Relaxed structures from a DFT study of these cases:
- the reaction MoO2Cl* + H2 → MoHOCl(OH)* on AlN(0001), with NH2 on three in four of the top Al atoms and NH3 on the rest, carrying the product of N-H* + MoO2Cl2 → N-MoO2Cl* + HCl
- the reaction MoO2Cl* + H2 → MoHO2* + HCl on AlN(0001), with NH2 on three in four of the top Al atoms and NH3 on the rest, carrying the product of N-H* + MoO2Cl2 → N-MoO2Cl* + HCl
- H2 adsorbed on AlN(0001), with NH2 on three in four of the top Al atoms and NH3 on the rest, carrying the product of N-H* + MoO2Cl2 → N-MoO2Cl* + HCl

They can include metastable forms and reference structures, such as a clean host or a free molecule. Learned potentials proposed many of the starting structures, and made any amorphous part.

A slab (Al48ClH35MoN60O2), relaxed in r2SCAN+rVV10 with the first 57 atoms held:
147
Lattice="10.7517 0 0 -5.3759 9.3113 0 0 0 30" pbc="T T F"
H 1.787 0.009 6
H -0.886 1.552 6
H 1.786 3.095 6
H 7.163 3.113 6
H 4.49 4.656 6
H 1.787 6.216 6
H 7.163 6.199 6
H -0.885 7.759 6
H 1.787 9.303 6
N 7.169 0.002 7.022
N 4.48 1.552 7.023
N 9.854 1.552 7.022
N 1.793 3.106 7.022
N 7.169 3.103 7.022
N -0.896 4.656 7.023
N 4.478 4.656 7.022
N -3.583 6.209 7.023
N 1.793 6.206 7.022
N -0.897 7.76 7.023
N 4.48 7.759 7.023
N -3.583 9.31 7.023
Al 3.621 0.063 7.587
Al 0.896 1.552 7.617
Al 6.199 1.552 7.587
Al 3.62 3.04 7.587
Al -1.755 3.167 7.587
Al 0.823 4.656 7.587
Al 6.272 4.656 7.617
Al -1.755 6.144 7.587
Al 3.62 6.271 7.587
Al 0.896 7.76 7.617
Al 6.199 7.759 7.587
Al 3.621 9.248 7.587
N 3.584 0 9.482
N 8.96 0 9.482
N 0.896 1.552 9.482
N 6.272 1.552 9.482
N -1.792 3.104 9.482
N 3.584 3.104 9.482
N 0.896 4.656 9.482
N 6.272 4.656 9.482
N -1.792 6.208 9.482
N 3.584 6.208 9.482
N -4.48 7.759 9.482
N 0.896 7.759 9.482
Al 1.792 0 10.07
Al 7.168 0 10.07
Al -0.896 1.552 10.07
Al 4.48 1.552 10.07
Al 1.792 3.104 10.07
Al 7.168 3.104 10.07
Al -0.896 4.656 10.07
Al 4.48 4.656 10.07
Al -3.584 6.208 10.07
Al 1.792 6.208 10.07
Al -0.896 7.759 10.07
Al 4.48 7.759 10.07
N 1.792 0.003 11.946
N -0.892 1.548 11.947
N 1.792 3.103 11.949
N 7.164 3.106 11.948
N 7.164 6.208 11.949
N 1.787 9.309 11.948
N 4.482 1.55 11.962
N -0.897 4.655 11.954
N 4.484 4.655 11.95
N 1.79 6.215 11.959
N -0.889 7.756 11.952
N 4.479 7.761 11.957
Al 8.951 0.005 12.567
Al 0.898 1.55 12.576
Al 6.281 1.55 12.571
Al 3.582 3.107 12.562
Al 8.957 3.095 12.556
Al 0.897 4.654 12.554
Al 6.275 4.657 12.577
Al -1.798 6.211 12.564
Al 3.589 6.204 12.558
Al -4.475 7.764 12.566
Al 0.896 7.771 12.587
Al -1.796 9.3 12.564
N 8.942 0 14.447
N 0.905 1.557 14.445
N 3.584 3.103 14.449
N 8.96 3.091 14.428
N 0.896 4.66 14.441
N -1.803 6.203 14.445
N 3.587 6.201 14.447
N -4.482 7.772 14.446
N -1.789 9.29 14.442
N 6.282 1.552 14.457
N 6.273 4.66 14.45
N 0.905 7.771 14.479
Al 4.481 1.54 14.958
Al -0.909 4.646 14.973
Al 1.789 6.213 15.001
Al 4.475 7.767 14.978
Al 1.798 0.011 15.096
Al 7.173 0.015 15.143
Al -0.884 1.543 15.066
Al 1.788 3.098 15.076
Al 7.175 3.116 15.076
Al 4.491 4.641 15.074
Al 7.154 6.214 15.083
Al -0.892 7.74 15.092
N 1.909 0.082 16.923
N 4.495 1.414 16.884
N 9.942 1.377 16.875
N 1.67 3.103 16.931
N 7.273 3.267 16.912
N -0.945 4.557 16.908
N 4.386 4.703 16.93
N 1.893 5.989 16.918
N 7.002 6.296 16.922
N -0.868 7.71 16.925
N 4.527 7.799 16.909
N 7.165 0.06 16.999
H 4.563 0.403 17.103
H -1.861 4.104 17.148
H 2.864 5.607 17.103
H -0.168 3.965 17.238
H 1.302 5.211 17.198
H 5.34 7.244 17.215
H 4.667 8.798 17.164
H 3.62 1.727 17.297
H 5.284 1.864 17.342
H 1.673 2.136 17.255
H 5.145 5.245 17.337
H -0.891 5.481 17.333
H -3.529 7.192 17.339
H 9.108 1.152 17.398
H 7.544 2.434 17.419
H 6.494 3.677 17.409
H -1.639 7.313 17.442
H 3.722 7.498 17.442
H -2.7 9 17.447
H 1.103 0.201 17.519
H -0.222 1.941 17.467
H 2.354 3.592 17.492
H 4.31 3.859 17.479
H 7.344 5.553 17.516
H -0.057 7.706 17.528
H 1.68 6.728 17.608
Mo 1.814 9.187 18.77
O 1.235 7.569 19.093
O 8.828 0.014 19.276
Cl 5.912 1.55 19.77

A slab (Al48ClH35MoN60O2), relaxed in r2SCAN+rVV10 with the first 57 atoms held:
147
Lattice="10.7517 0 0 -5.3759 9.3113 0 0 0 30" pbc="T T F"
H 1.787 0.009 6
H -0.886 1.552 6
H 1.786 3.095 6
H 7.163 3.113 6
H 4.49 4.656 6
H 1.787 6.216 6
H 7.163 6.199 6
H -0.885 7.759 6
H 1.787 9.303 6
N 7.169 0.002 7.022
N 4.48 1.552 7.023
N 9.854 1.552 7.022
N 1.793 3.106 7.022
N 7.169 3.103 7.022
N -0.896 4.656 7.023
N 4.478 4.656 7.022
N -3.583 6.209 7.023
N 1.793 6.206 7.022
N -0.897 7.76 7.023
N 4.48 7.759 7.023
N -3.583 9.31 7.023
Al 3.621 0.063 7.587
Al 0.896 1.552 7.617
Al 6.199 1.552 7.587
Al 3.62 3.04 7.587
Al -1.755 3.167 7.587
Al 0.823 4.656 7.587
Al 6.272 4.656 7.617
Al -1.755 6.144 7.587
Al 3.62 6.271 7.587
Al 0.896 7.76 7.617
Al 6.199 7.759 7.587
Al 3.621 9.248 7.587
N 3.584 0 9.482
N 8.96 0 9.482
N 0.896 1.552 9.482
N 6.272 1.552 9.482
N -1.792 3.104 9.482
N 3.584 3.104 9.482
N 0.896 4.656 9.482
N 6.272 4.656 9.482
N -1.792 6.208 9.482
N 3.584 6.208 9.482
N -4.48 7.759 9.482
N 0.896 7.759 9.482
Al 1.792 0 10.07
Al 7.168 0 10.07
Al -0.896 1.552 10.07
Al 4.48 1.552 10.07
Al 1.792 3.104 10.07
Al 7.168 3.104 10.07
Al -0.896 4.656 10.07
Al 4.48 4.656 10.07
Al -3.584 6.208 10.07
Al 1.792 6.208 10.07
Al -0.896 7.759 10.07
Al 4.48 7.759 10.07
N 1.793 0.005 11.95
N 1.793 3.101 11.949
N 7.163 3.107 11.948
N 7.16 6.208 11.948
N -0.893 7.756 11.948
N 1.79 9.31 11.945
N -0.891 1.547 11.95
N 4.482 1.551 11.963
N -0.897 4.651 11.952
N 4.484 4.656 11.95
N 1.791 6.213 11.956
N 4.481 7.764 11.957
Al 8.951 0.003 12.571
Al 0.899 1.551 12.582
Al 6.283 1.551 12.57
Al 3.583 3.109 12.567
Al 8.954 3.092 12.557
Al 0.897 4.651 12.551
Al 6.272 4.657 12.583
Al -1.801 6.206 12.553
Al 3.592 6.208 12.556
Al -4.475 7.767 12.574
Al 0.894 7.771 12.573
Al -1.794 9.302 12.566
N 8.952 3.086 14.43
N 0.895 4.657 14.438
N -1.806 6.191 14.425
N 3.588 6.21 14.441
N -1.779 9.292 14.45
N 8.941 0 14.453
N 6.286 1.548 14.454
N 0.905 1.56 14.455
N 3.587 3.106 14.456
N 6.268 4.661 14.459
N -4.478 7.78 14.457
N 0.898 7.769 14.453
Al 4.487 1.541 14.964
Al -0.912 4.638 14.968
Al 1.785 6.211 14.972
Al 4.475 7.769 15.002
Al 1.811 0.021 15.101
Al 7.166 0.003 15.128
Al -0.89 1.545 15.069
Al 1.791 3.105 15.088
Al 7.17 3.113 15.09
Al 4.484 4.654 15.085
Al 7.16 6.212 15.079
Al -0.898 7.722 15.068
N 1.993 0.14 16.923
N -0.774 1.411 16.888
N 4.606 1.606 16.898
N 1.695 3.179 16.94
N 7.128 3.246 16.914
N -0.891 4.57 16.899
N 4.359 4.801 16.937
N 1.945 6.21 16.894
N 7.058 6.345 16.919
N -0.76 7.501 16.882
N 4.596 7.888 16.921
N 1.746 9.249 16.991
H 5.433 2.189 17.124
H 2.858 5.725 17.127
H 4.733 8.922 17.076
H -0.054 4.036 17.2
H -1.744 4.095 17.221
H -0.858 5.545 17.232
H 1.987 7.188 17.205
H 5.444 7.38 17.206
H 4.776 0.693 17.315
H -0.066 1.98 17.332
H 3.758 1.974 17.321
H 1.806 2.253 17.346
H 5.103 5.389 17.309
H -3.454 7.272 17.256
H -0.01 7.991 17.35
H 6.571 3.961 17.355
H 1.201 5.79 17.435
H -2.572 9.111 17.415
H 9.164 1.474 17.487
H 2.29 3.811 17.458
H 4.331 3.989 17.534
H 7.476 5.668 17.539
H -1.541 7.452 17.518
H 1.224 0.235 17.57
H 7.503 2.635 17.634
H 3.874 7.636 17.602
Mo 7.299 0.027 18.767
O 8.054 1.534 19.165
O 2.909 7.985 19.219
Cl -0.19 9.202 19.733
